Relaxed structures: P63/mmc Ti(0001) on Fm-3m Co2FeAl(111)

7 cells of Ti(0001) on 4 of Co2FeAl(111), with [41-50] along [10-1]; the film is strained by +3.0% and +3.0% in the plane and −1.9% along its normal. The learned potential PET-MAD placed the film on the substrate, for up to three pairs of terminations. DFT then relaxed up to 6 Å on each side of the interface, with the rest of the substrate held and the rest of the film rigid, and the same atoms of each slab alone.

The interface (Al16Co32Fe16Ti35), relaxed in r2SCAN+rVV10:
99
Lattice="7.9814 0 0 -3.9907 6.9121 0 0 0 35.84" pbc="T T F"
Co 0 0 6.549
Co 3.991 0 6.549
Co -1.995 3.456 6.549
Co 1.995 3.456 6.549
Al 1.995 1.152 7.364
Al 5.986 1.152 7.364
Al 0 4.608 7.364
Al 3.991 4.608 7.364
Co 0 2.304 8.178
Co 3.991 2.304 8.178
Co -1.995 5.76 8.178
Co 1.995 5.76 8.178
Fe 0 0 8.993
Fe 3.991 0 8.993
Fe -1.995 3.456 8.993
Fe 1.995 3.456 8.993
Co 1.995 1.152 9.807
Co 5.986 1.152 9.807
Co 0 4.608 9.807
Co 3.991 4.608 9.807
Al 0 2.304 10.622
Al 3.991 2.304 10.622
Al -1.995 5.76 10.622
Al 1.995 5.76 10.622
Co 0 0 11.437
Co 3.991 0 11.437
Co -1.995 3.456 11.437
Co 1.995 3.456 11.437
Fe 1.995 1.152 12.251
Fe 5.986 1.152 12.251
Fe 0 4.608 12.251
Fe 3.991 4.608 12.251
Co 0 2.304 13.066
Co 3.991 2.304 13.066
Co -1.995 5.76 13.066
Co 1.995 5.76 13.066
Al 0 0 13.87
Al -1.991 3.457 13.874
Al 1.991 3.458 13.876
Al 0 6.907 13.874
Co 1.997 1.152 14.705
Co 5.986 1.153 14.704
Co 0 4.607 14.735
Co 3.992 4.606 14.705
Fe 0.003 2.3 15.504
Fe 3.993 2.302 15.501
Fe -1.996 5.759 15.504
Fe 1.999 5.758 15.503
Co -1.981 3.459 16.319
Co 1.987 3.462 16.319
Co -3.989 6.909 16.318
Co 0 6.898 16.319
Al 5.982 1.149 17.159
Al 2.001 1.153 17.159
Al 3.994 4.6 17.16
Al 0 4.608 17.267
Co 0 2.267 18.018
Co 3.994 2.3 18.001
Co -2.021 5.777 18.025
Co 2.03 5.767 18.019
Fe 1.979 3.442 18.643
Fe -2.002 3.467 18.638
Fe 0.019 6.905 18.639
Fe -0.001 0.004 18.682
Ti 5.739 1.524 20.042
Ti 3.781 4.173 20.048
Ti 2.475 1.171 20.05
Ti 0.212 2.965 20.422
Ti -1.51 5.223 20.423
Ti 1.303 5.585 20.422
Ti 3.991 6.893 20.954
Ti 4.548 0.644 22.52
Ti 2.273 2.636 22.512
Ti 5.138 3.604 22.511
Ti -0.001 4.592 22.742
Ti -0.662 1.755 22.757
Ti 2.789 5.451 22.76
Ti -2.13 6.585 22.756
Ti 2.859 0.978 24.891
Ti 5.71 1.966 24.891
Ti 0.579 2.953 24.891
Ti 3.429 3.941 24.891
Ti -1.701 4.928 24.891
Ti 1.149 5.915 24.891
Ti -3.982 6.903 24.891
Ti 4.572 0.648 27.205
Ti -0.558 1.636 27.205
Ti 2.292 2.623 27.205
Ti 5.142 3.611 27.205
Ti 0.012 4.598 27.205
Ti 2.862 5.586 27.205
Ti -2.269 6.573 27.205
Ti 2.861 0.972 29.334
Ti 5.712 1.96 29.334
Ti 0.581 2.947 29.334
Ti 3.432 3.935 29.334
Ti -1.699 4.922 29.334
Ti 1.151 5.91 29.334
Ti -3.98 6.897 29.334

The strained slab of P63/mmc Ti(0001) alone (Ti35), relaxed in r2SCAN+rVV10:
35
Lattice="7.9814 0 0 -3.9907 6.9121 0 0 0 22.4" pbc="T T F"
Ti 2.886 0.975 6.783
Ti 5.737 1.961 6.784
Ti 0.607 2.949 6.781
Ti 3.455 3.938 6.782
Ti -1.675 4.925 6.78
Ti 1.173 5.913 6.78
Ti -3.956 6.9 6.78
Ti 4.556 0.633 8.895
Ti -0.573 1.622 8.895
Ti 2.276 2.61 8.894
Ti 5.125 3.597 8.894
Ti -0.006 4.584 8.893
Ti 2.843 5.573 8.893
Ti -2.287 6.558 8.894
Ti 2.855 0.974 11.2
Ti 5.705 1.962 11.2
Ti 0.575 2.949 11.2
Ti 3.425 3.937 11.2
Ti -1.706 4.924 11.2
Ti 1.145 5.912 11.2
Ti 3.995 6.899 11.2
Ti 4.568 0.645 13.514
Ti -0.563 1.632 13.514
Ti 2.288 2.619 13.514
Ti 5.138 3.607 13.514
Ti 0.007 4.594 13.514
Ti 2.858 5.582 13.514
Ti -2.273 6.569 13.514
Ti 2.857 0.969 15.642
Ti 5.707 1.956 15.642
Ti 0.577 2.944 15.642
Ti 3.427 3.931 15.642
Ti -1.704 4.919 15.642
Ti 1.147 5.906 15.642
Ti 3.997 6.894 15.642

The interface (Al16Co32Fe16Ti35), relaxed in r2SCAN+rVV10:
99
Lattice="7.9814 0 0 -3.9907 6.9121 0 0 0 35.84" pbc="T T F"
Al 1.995 1.152 6.573
Al 5.986 1.152 6.573
Al 0 4.608 6.573
Al 3.991 4.608 6.573
Co 0 2.304 7.387
Co 3.991 2.304 7.387
Co -1.995 5.76 7.387
Co 1.995 5.76 7.387
Fe 0 0 8.202
Fe 3.991 0 8.202
Fe -1.995 3.456 8.202
Fe 1.995 3.456 8.202
Co 1.995 1.152 9.017
Co 5.986 1.152 9.017
Co 0 4.608 9.017
Co 3.991 4.608 9.017
Al 0 2.304 9.831
Al 3.991 2.304 9.831
Al -1.995 5.76 9.831
Al 1.995 5.76 9.831
Co 0 0 10.646
Co 3.991 0 10.646
Co -1.995 3.456 10.646
Co 1.995 3.456 10.646
Fe 1.995 1.152 11.46
Fe 5.986 1.152 11.46
Fe 0 4.608 11.46
Fe 3.991 4.608 11.46
Co 0 2.304 12.275
Co 3.991 2.304 12.275
Co -1.995 5.76 12.275
Co 1.995 5.76 12.275
Al 0 0 13.089
Al 3.991 0 13.089
Al -1.995 3.456 13.089
Al 1.995 3.456 13.089
Co 1.992 1.154 13.923
Co 5.989 1.154 13.92
Co 0.002 4.604 13.921
Co 3.991 4.609 13.903
Fe 0 2.305 14.747
Fe 3.993 2.3 14.719
Fe -1.991 5.764 14.72
Fe 1.992 5.763 14.719
Co 3.993 0 15.544
Co -1.994 3.459 15.544
Co 2.001 3.456 15.542
Co 3.991 6.909 15.544
Al 1.978 1.165 16.347
Al 6.007 1.164 16.348
Al 0.001 4.587 16.349
Al 3.992 4.609 16.3
Co 3.998 2.296 17.245
Co -1.987 5.77 17.246
Co 1.988 5.761 17.243
Co 0.002 2.307 17.392
Fe 3.993 0.002 17.907
Fe 2.045 3.463 17.932
Fe 5.958 3.497 17.937
Fe 3.975 6.872 17.934
Co 3.991 4.613 18.709
Co 1.965 1.111 18.795
Co 5.969 1.206 18.795
Co 0.06 4.606 18.797
Ti 3.845 1.918 19.884
Ti -1.576 5.821 19.887
Ti 1.738 6.094 19.884
Ti 0.127 0.678 20.383
Ti -1.46 3.009 20.388
Ti 1.348 3.216 20.378
Ti 3.99 4.609 20.82
Ti 2.265 0.377 22.408
Ti 5.148 1.341 22.422
Ti 0.547 5.254 22.428
Ti 0.001 2.315 22.689
Ti 2.79 3.186 22.693
Ti -2.153 4.331 22.684
Ti 3.327 6.378 22.688
Ti 0.577 0.676 24.811
Ti 3.427 1.664 24.811
Ti 6.278 2.651 24.811
Ti 1.147 3.639 24.811
Ti 3.998 4.626 24.811
Ti -1.133 5.614 24.811
Ti 1.717 6.601 24.811
Ti 2.29 0.346 27.125
Ti 5.141 1.334 27.125
Ti 0.01 2.321 27.125
Ti 2.86 3.309 27.125
Ti -2.271 4.296 27.125
Ti 0.58 5.284 27.125
Ti 3.43 6.271 27.125
Ti 0.579 0.671 29.253
Ti 3.43 1.658 29.253
Ti 6.28 2.646 29.253
Ti 1.149 3.633 29.253
Ti 4 4.62 29.253
Ti -1.131 5.608 29.253
Ti 1.719 6.595 29.253
